Relaxed surfaces of CaTa4O11 (P6322)

Miller indices refer to the conventional cell with roughly a = 6.2 Å, c = 12.3 Å. A slab's termination, or an adsorbate's site, needn't be the most stable one. Unless it was free, the lattice is the bulk crystal's, which may come from another functional.

A (11-22) slab (6 Ca, 66 O and 24 Ta atoms), relaxed in r2SCAN:
96
Lattice="10.7761 0 0 0 13.7722 0 0 0 23.7232" pbc="T T F"
O 1.605 9.188 7.404
O 9.128 9.738 7.64
O 7.432 7.381 7.781
O 5.231 4.857 8.044
O 3.299 7.047 8.233
O 7.435 0.102 8.371
O 1.512 2.346 8.403
O 9.111 2.317 8.393
O 5.16 9.185 8.38
Ta 0.13 9.388 8.518
O 3.01 0.032 8.621
Ta 3.362 8.947 8.648
Ta 7.674 8.921 8.655
O 5.288 1.906 8.987
O 2.934 10.908 9.037
O 0.279 13.685 9.022
Ta 3.937 5.452 9.12
Ca 7.154 5.527 9.129
O 0.249 11.154 9.055
Ca 8.943 12.441 9.231
Ta 7.368 1.636 9.283
Ta 10.74 1.906 9.336
Ta 1.838 12.486 9.275
Ta 3.419 1.791 9.435
O 9.433 8.376 9.588
O 3.335 3.698 9.792
O 1.391 8.639 9.818
O 7.466 10.588 9.907
O 5.189 6.148 10.336
O 7.145 7.906 10.349
O 9.021 0.895 10.358
O 7.648 3.462 10.418
O 2.308 5.963 10.493
O 3.7 8.534 10.568
O 1.708 1.579 10.678
O 10.428 3.284 10.718
O 8.701 5.79 10.945
O 6.65 0.914 10.992
O 3.945 0.906 11.136
O 2.123 12.524 11.091
Ta 2.007 7.524 11.416
Ta 8.987 7.614 11.47
Ta 5.483 7.77 11.487
O 0.056 7.574 11.598
O 8.528 12.363 11.559
O 5.679 12.171 11.761
Ca 1.611 4.005 11.862
Ta 8.823 4.005 11.862
Ca 3.7 10.891 11.862
Ta 7.281 10.891 11.862
O 5.679 9.612 11.962
O 0.056 0.437 12.125
Ta 5.483 0.24 12.236
O 8.528 9.42 12.164
Ta 8.987 0.397 12.254
Ta 2.007 0.487 12.307
O 3.945 7.104 12.588
O 2.123 9.259 12.632
O 6.65 7.097 12.731
O 8.701 2.221 12.778
O 10.428 4.727 13.005
O 1.708 6.431 13.046
O 2.308 2.048 13.23
O 3.7 13.249 13.155
O 7.648 4.549 13.305
O 7.145 0.105 13.374
O 5.189 1.863 13.387
O 9.021 7.116 13.366
O 7.466 11.195 13.816
O 3.335 4.313 13.931
O 1.391 13.144 13.905
O 9.433 13.407 14.136
Ta 3.419 6.22 14.288
Ta 10.74 6.105 14.387
Ta 7.368 6.375 14.441
Ta 1.838 9.297 14.449
Ca 8.943 9.342 14.492
Ca 7.154 2.484 14.594
Ta 3.937 2.558 14.603
O 5.288 6.105 14.737
O 0.279 8.098 14.702
O 0.249 10.629 14.668
O 2.934 10.875 14.686
O 3.01 7.979 15.102
Ta 3.362 12.836 15.075
Ta 7.674 12.862 15.069
Ta 0.13 12.395 15.205
O 1.512 5.664 15.321
O 9.111 5.694 15.33
O 5.16 12.598 15.344
O 7.435 7.909 15.353
O 3.299 0.964 15.491
O 5.231 3.153 15.68
O 7.432 0.63 15.942
O 9.128 12.045 16.084
O 1.605 12.595 16.32

A (11-22) slab with H added as an adsorbate (6 Ca, 1 H, 66 O and 24 Ta atoms, net moment 1 μB), relaxed in r2SCAN with the first 60 atoms held:
97
Lattice="10.7761 0 0 0 13.7722 0 0 0 23.7232" pbc="T T F"
O 1.605 9.188 6.154
O 9.128 9.738 6.39
O 7.432 7.381 6.531
O 5.231 4.857 6.794
O 3.299 7.047 6.983
O 7.435 0.102 7.121
O 9.111 2.317 7.143
O 5.16 9.185 7.13
O 1.512 2.346 7.153
Ta 0.13 9.388 7.268
O 3.01 0.032 7.371
Ta 3.362 8.947 7.398
Ta 7.674 8.921 7.405
O 5.288 1.906 7.737
O 2.934 10.908 7.787
O 0.249 11.154 7.805
O 0.279 13.685 7.772
Ta 3.937 5.452 7.87
Ca 7.154 5.527 7.879
Ta 7.368 1.636 8.033
Ca 8.943 12.441 7.981
Ta 1.838 12.486 8.025
Ta 10.74 1.906 8.086
Ta 3.419 1.791 8.185
O 9.433 8.376 8.338
O 3.335 3.698 8.542
O 1.391 8.639 8.568
O 7.466 10.588 8.657
O 9.021 0.895 9.108
O 5.189 6.148 9.086
O 7.145 7.906 9.099
O 7.648 3.462 9.168
O 2.308 5.963 9.243
O 3.7 8.534 9.318
O 1.708 1.579 9.428
O 10.428 3.284 9.468
O 6.65 0.914 9.742
O 8.701 5.79 9.695
O 2.123 12.524 9.841
O 3.945 0.906 9.886
Ta 2.007 7.524 10.166
Ta 8.987 7.614 10.22
Ta 5.483 7.77 10.237
O 0.056 7.574 10.348
O 8.528 12.363 10.309
O 5.679 12.171 10.511
Ca 1.611 4.005 10.612
Ta 8.823 4.005 10.612
Ca 3.7 10.891 10.612
Ta 7.281 10.891 10.612
O 5.679 9.612 10.712
O 0.056 0.437 10.875
O 8.528 9.42 10.914
Ta 5.483 0.24 10.986
Ta 8.987 0.397 11.004
Ta 2.007 0.487 11.057
O 3.945 7.104 11.338
O 2.123 9.259 11.382
O 8.701 2.221 11.528
O 6.65 7.097 11.481
O 10.37 4.731 11.753
O 1.684 6.423 11.81
O 3.702 13.246 11.905
O 2.304 2.035 11.998
O 7.155 0.105 12.132
O 7.587 4.553 12.074
O 8.992 7.143 12.136
O 5.195 1.837 12.157
O 7.466 11.176 12.577
O 3.376 4.253 12.717
O 1.393 13.133 12.653
O 9.435 13.409 12.893
Ta 3.377 6.142 13.03
Ta 10.711 6.121 13.147
Ta 7.314 6.223 13.098
Ta 1.856 9.281 13.198
Ca 8.99 9.354 13.205
Ca 7.146 2.397 13.393
Ta 3.948 2.508 13.399
O 0.247 10.627 13.407
O 2.948 10.866 13.431
O 5.434 6.038 13.502
O 0.271 8.089 13.47
O 3.03 7.997 13.82
Ta 3.368 12.806 13.821
Ta 7.684 12.838 13.816
Ta 0.139 12.385 13.952
O 1.459 5.623 14.067
O 9.059 5.702 14.077
O 7.375 7.972 14.138
O 5.168 12.573 14.089
O 3.282 0.925 14.271
O 5.255 3.072 14.477
H 6.524 8.246 14.494
O 7.425 0.583 14.729
O 9.129 12.015 14.827
O 1.612 12.563 15.07

A (11-22) slab with H added as an adsorbate (6 Ca, 1 H, 66 O and 24 Ta atoms, net moment 1 μB), relaxed in r2SCAN with the first 60 atoms held:
97
Lattice="10.7761 0 0 0 13.7722 0 0 0 23.7232" pbc="T T F"
O 1.605 9.188 6.154
O 9.128 9.738 6.39
O 7.432 7.381 6.531
O 5.231 4.857 6.794
O 3.299 7.047 6.983
O 7.435 0.102 7.121
O 9.111 2.317 7.143
O 5.16 9.185 7.13
O 1.512 2.346 7.153
Ta 0.13 9.388 7.268
O 3.01 0.032 7.371
Ta 3.362 8.947 7.398
Ta 7.674 8.921 7.405
O 5.288 1.906 7.737
O 2.934 10.908 7.787
O 0.249 11.154 7.805
O 0.279 13.685 7.772
Ta 3.937 5.452 7.87
Ca 7.154 5.527 7.879
Ta 7.368 1.636 8.033
Ca 8.943 12.441 7.981
Ta 1.838 12.486 8.025
Ta 10.74 1.906 8.086
Ta 3.419 1.791 8.185
O 9.433 8.376 8.338
O 3.335 3.698 8.542
O 1.391 8.639 8.568
O 7.466 10.588 8.657
O 9.021 0.895 9.108
O 5.189 6.148 9.086
O 7.145 7.906 9.099
O 7.648 3.462 9.168
O 2.308 5.963 9.243
O 3.7 8.534 9.318
O 1.708 1.579 9.428
O 10.428 3.284 9.468
O 6.65 0.914 9.742
O 8.701 5.79 9.695
O 2.123 12.524 9.841
O 3.945 0.906 9.886
Ta 2.007 7.524 10.166
Ta 8.987 7.614 10.22
Ta 5.483 7.77 10.237
O 0.056 7.574 10.348
O 8.528 12.363 10.309
O 5.679 12.171 10.511
Ca 1.611 4.005 10.612
Ta 8.823 4.005 10.612
Ca 3.7 10.891 10.612
Ta 7.281 10.891 10.612
O 5.679 9.612 10.712
O 0.056 0.437 10.875
O 8.528 9.42 10.914
Ta 5.483 0.24 10.986
Ta 8.987 0.397 11.004
Ta 2.007 0.487 11.057
O 3.945 7.104 11.338
O 2.123 9.259 11.382
O 8.701 2.221 11.528
O 6.65 7.097 11.481
O 10.437 4.754 11.711
O 1.717 6.414 11.843
O 3.701 13.257 11.909
O 2.307 2.058 11.971
O 7.144 0.096 12.116
O 5.203 1.879 12.138
O 7.698 4.579 12.062
O 9.067 7.108 12.125
O 7.467 11.203 12.57
O 3.313 4.335 12.722
O 1.392 13.161 12.663
O 9.433 13.418 12.887
Ta 10.637 6.18 13.016
Ta 3.481 6.254 13.036
Ta 7.332 6.378 13.221
Ta 1.84 9.314 13.198
Ta 3.936 2.566 13.345
Ca 8.916 9.379 13.274
Ca 7.156 2.577 13.384
O 0.252 10.652 13.415
O 2.936 10.889 13.432
O 5.286 6.145 13.509
O 0.276 8.137 13.453
Ta 3.36 12.851 13.83
Ta 7.665 12.886 13.817
O 3.008 7.994 13.867
Ta 0.125 12.411 13.96
O 9.289 5.662 14.134
O 5.161 12.62 14.102
O 3.284 0.978 14.238
O 1.504 5.695 14.197
O 7.51 7.888 14.173
O 5.199 3.151 14.458
O 7.444 0.665 14.677
O 9.12 12.058 14.834
O 1.606 12.606 15.075
H 1.418 5.721 15.154

A (11-22) slab with H added as an adsorbate (6 Ca, 1 H, 66 O and 24 Ta atoms, net moment 1 μB), relaxed in HSE06+D4 with the first 60 atoms held:
97
Lattice="10.7761 0 0 0 13.7722 0 0 0 23.7232" pbc="T T F"
O 1.605 9.188 6.154
O 9.128 9.738 6.39
O 7.432 7.381 6.531
O 5.231 4.857 6.794
O 3.299 7.047 6.983
O 7.435 0.102 7.121
O 9.111 2.317 7.143
O 5.16 9.185 7.13
O 1.512 2.346 7.153
Ta 0.13 9.388 7.268
O 3.01 0.032 7.371
Ta 3.362 8.947 7.398
Ta 7.674 8.921 7.405
O 5.288 1.906 7.737
O 2.934 10.908 7.787
O 0.249 11.154 7.805
O 0.279 13.685 7.772
Ta 3.937 5.452 7.87
Ca 7.154 5.527 7.879
Ta 7.368 1.636 8.033
Ca 8.943 12.441 7.981
Ta 1.838 12.486 8.025
Ta 10.74 1.906 8.086
Ta 3.419 1.791 8.185
O 9.433 8.376 8.338
O 3.335 3.698 8.542
O 1.391 8.639 8.568
O 7.466 10.588 8.657
O 9.021 0.895 9.108
O 5.189 6.148 9.086
O 7.145 7.906 9.099
O 7.648 3.462 9.168
O 2.308 5.963 9.243
O 3.7 8.534 9.318
O 1.708 1.579 9.428
O 10.428 3.284 9.468
O 6.65 0.914 9.742
O 8.701 5.79 9.695
O 2.123 12.524 9.841
O 3.945 0.906 9.886
Ta 2.007 7.524 10.166
Ta 8.987 7.614 10.22
Ta 5.483 7.77 10.237
O 0.056 7.574 10.348
O 8.528 12.363 10.309
O 5.679 12.171 10.511
Ca 1.611 4.005 10.612
Ta 8.823 4.005 10.612
Ca 3.7 10.891 10.612
Ta 7.281 10.891 10.612
O 5.679 9.612 10.712
O 0.056 0.437 10.875
O 8.528 9.42 10.914
Ta 5.483 0.24 10.986
Ta 8.987 0.397 11.004
Ta 2.007 0.487 11.057
O 3.945 7.104 11.338
O 2.123 9.259 11.382
O 8.701 2.221 11.528
O 6.65 7.097 11.481
O 10.363 4.757 11.744
O 1.713 6.415 11.796
O 2.311 2.082 11.941
O 3.723 13.302 11.871
O 7.152 0.104 12.125
O 5.234 1.875 12.108
O 7.583 4.581 12.072
O 8.962 7.123 12.123
O 7.456 11.147 12.531
O 1.412 13.108 12.621
O 3.363 4.347 12.712
O 9.418 13.414 12.867
Ta 3.373 6.214 13.012
Ta 10.71 6.137 13.144
Ta 7.327 6.234 13.09
Ta 1.853 9.311 13.208
Ca 8.978 9.424 13.216
Ta 3.962 2.525 13.33
O 0.273 10.592 13.343
Ca 7.145 2.377 13.385
O 0.251 8.058 13.442
O 5.382 6.116 13.476
O 2.969 10.793 13.452
Ta 3.458 12.781 13.834
Ta 7.591 12.83 13.803
O 2.999 7.926 13.868
Ta 0.121 12.376 13.884
O 1.468 5.645 14.046
O 5.323 12.574 14.016
O 9.038 5.729 14.067
O 7.371 7.975 14.123
O 3.352 0.992 14.196
O 5.271 3.131 14.395
H 6.518 8.268 14.451
O 7.493 0.58 14.722
O 9.07 11.911 14.699
O 1.52 12.571 15.042

A (11-22) slab (6 Ca, 66 O and 24 Ta atoms), relaxed in HSE06+D4 with the first 60 atoms held:
96
Lattice="10.7761 0 0 0 13.7722 0 0 0 23.7232" pbc="T T F"
O 1.605 9.188 6.154
O 9.128 9.738 6.39
O 7.432 7.381 6.531
O 5.231 4.857 6.794
O 3.299 7.047 6.983
O 7.435 0.102 7.121
O 9.111 2.317 7.143
O 5.16 9.185 7.13
O 1.512 2.346 7.153
Ta 0.13 9.388 7.268
O 3.01 0.032 7.371
Ta 3.362 8.947 7.398
Ta 7.674 8.921 7.405
O 5.288 1.906 7.737
O 2.934 10.908 7.787
O 0.249 11.154 7.805
O 0.279 13.685 7.772
Ta 3.937 5.452 7.87
Ca 7.154 5.527 7.879
Ta 7.368 1.636 8.033
Ca 8.943 12.441 7.981
Ta 1.838 12.486 8.025
Ta 10.74 1.906 8.086
Ta 3.419 1.791 8.185
O 9.433 8.376 8.338
O 3.335 3.698 8.542
O 1.391 8.639 8.568
O 7.466 10.588 8.657
O 9.021 0.895 9.108
O 5.189 6.148 9.086
O 7.145 7.906 9.099
O 7.648 3.462 9.168
O 2.308 5.963 9.243
O 3.7 8.534 9.318
O 1.708 1.579 9.428
O 10.428 3.284 9.468
O 6.65 0.914 9.742
O 8.701 5.79 9.695
O 2.123 12.524 9.841
O 3.945 0.906 9.886
Ta 2.007 7.524 10.166
Ta 8.987 7.614 10.22
Ta 5.483 7.77 10.237
O 0.056 7.574 10.348
O 8.528 12.363 10.309
O 5.679 12.171 10.511
Ca 1.611 4.005 10.612
Ta 8.823 4.005 10.612
Ca 3.7 10.891 10.612
Ta 7.281 10.891 10.612
O 5.679 9.612 10.712
O 0.056 0.437 10.875
O 8.528 9.42 10.914
Ta 5.483 0.24 10.986
Ta 8.987 0.397 11.004
Ta 2.007 0.487 11.057
O 3.945 7.104 11.338
O 2.123 9.259 11.382
O 8.701 2.221 11.528
O 6.65 7.097 11.481
O 10.424 4.73 11.739
O 1.712 6.43 11.785
O 3.699 13.255 11.897
O 2.306 2.048 11.97
O 7.648 4.543 12.049
O 7.154 0.1 12.111
O 5.19 1.851 12.131
O 9.015 7.116 12.105
O 7.471 11.202 12.563
O 1.393 13.142 12.643
O 3.339 4.313 12.659
O 9.443 13.403 12.871
Ta 3.43 6.215 13.025
Ta 10.752 6.104 13.117
Ta 7.378 6.366 13.174
Ta 1.841 9.295 13.192
Ca 8.93 9.318 13.235
Ca 7.145 2.488 13.326
Ta 3.932 2.557 13.332
O 0.283 8.093 13.431
O 0.249 10.624 13.415
O 2.921 10.874 13.418
O 5.282 6.097 13.47
O 3.007 7.972 13.832
Ta 3.351 12.839 13.815
Ta 7.708 12.869 13.798
Ta 0.142 12.389 13.939
O 1.507 5.653 14.049
O 9.12 5.695 14.052
O 7.431 7.888 14.093
O 5.124 12.591 14.096
O 3.294 0.968 14.216
O 5.22 3.149 14.405
O 7.435 0.626 14.663
O 9.152 12.069 14.827
O 1.604 12.596 15.055

A (11-22) slab with H added as an adsorbate (6 Ca, 1 H, 66 O and 24 Ta atoms, net moment 1 μB), relaxed in HSE06+D4 with the first 60 atoms held:
97
Lattice="10.7761 0 0 0 13.7722 0 0 0 23.7232" pbc="T T F"
O 1.605 9.188 6.154
O 9.128 9.738 6.39
O 7.432 7.381 6.531
O 5.231 4.857 6.794
O 3.299 7.047 6.983
O 7.435 0.102 7.121
O 9.111 2.317 7.143
O 5.16 9.185 7.13
O 1.512 2.346 7.153
Ta 0.13 9.388 7.268
O 3.01 0.032 7.371
Ta 3.362 8.947 7.398
Ta 7.674 8.921 7.405
O 5.288 1.906 7.737
O 2.934 10.908 7.787
O 0.249 11.154 7.805
O 0.279 13.685 7.772
Ta 3.937 5.452 7.87
Ca 7.154 5.527 7.879
Ta 7.368 1.636 8.033
Ca 8.943 12.441 7.981
Ta 1.838 12.486 8.025
Ta 10.74 1.906 8.086
Ta 3.419 1.791 8.185
O 9.433 8.376 8.338
O 3.335 3.698 8.542
O 1.391 8.639 8.568
O 7.466 10.588 8.657
O 9.021 0.895 9.108
O 5.189 6.148 9.086
O 7.145 7.906 9.099
O 7.648 3.462 9.168
O 2.308 5.963 9.243
O 3.7 8.534 9.318
O 1.708 1.579 9.428
O 10.428 3.284 9.468
O 6.65 0.914 9.742
O 8.701 5.79 9.695
O 2.123 12.524 9.841
O 3.945 0.906 9.886
Ta 2.007 7.524 10.166
Ta 8.987 7.614 10.22
Ta 5.483 7.77 10.237
O 0.056 7.574 10.348
O 8.528 12.363 10.309
O 5.679 12.171 10.511
Ca 1.611 4.005 10.612
Ta 8.823 4.005 10.612
Ca 3.7 10.891 10.612
Ta 7.281 10.891 10.612
O 5.679 9.612 10.712
O 0.056 0.437 10.875
O 8.528 9.42 10.914
Ta 5.483 0.24 10.986
Ta 8.987 0.397 11.004
Ta 2.007 0.487 11.057
O 3.945 7.104 11.338
O 2.123 9.259 11.382
O 8.701 2.221 11.528
O 6.65 7.097 11.481
O 10.367 4.733 11.739
O 1.673 6.422 11.801
O 3.7 13.249 11.895
O 2.309 2.03 11.989
O 7.162 0.096 12.118
O 7.597 4.552 12.058
O 9 7.145 12.119
O 5.199 1.819 12.157
O 7.468 11.178 12.566
O 1.394 13.132 12.639
O 3.389 4.229 12.73
O 9.441 13.404 12.877
Ta 3.329 6.114 13.02
Ta 10.69 6.123 13.129
Ta 7.304 6.218 13.092
Ta 1.856 9.274 13.192
Ca 9.001 9.345 13.187
Ca 7.144 2.398 13.381
Ta 3.948 2.487 13.398
O 0.242 10.626 13.378
O 2.933 10.868 13.416
O 5.493 5.996 13.517
O 0.27 8.088 13.456
O 3.035 8.005 13.785
Ta 3.355 12.799 13.805
Ta 7.709 12.836 13.793
Ta 0.143 12.375 13.927
O 1.43 5.612 14.041
O 9.057 5.699 14.062
O 7.387 7.972 14.112
O 5.136 12.564 14.081
O 3.266 0.915 14.259
O 5.255 3.029 14.474
H 6.547 8.24 14.488
O 7.434 0.571 14.701
O 9.143 12.013 14.803
O 1.599 12.555 15.051
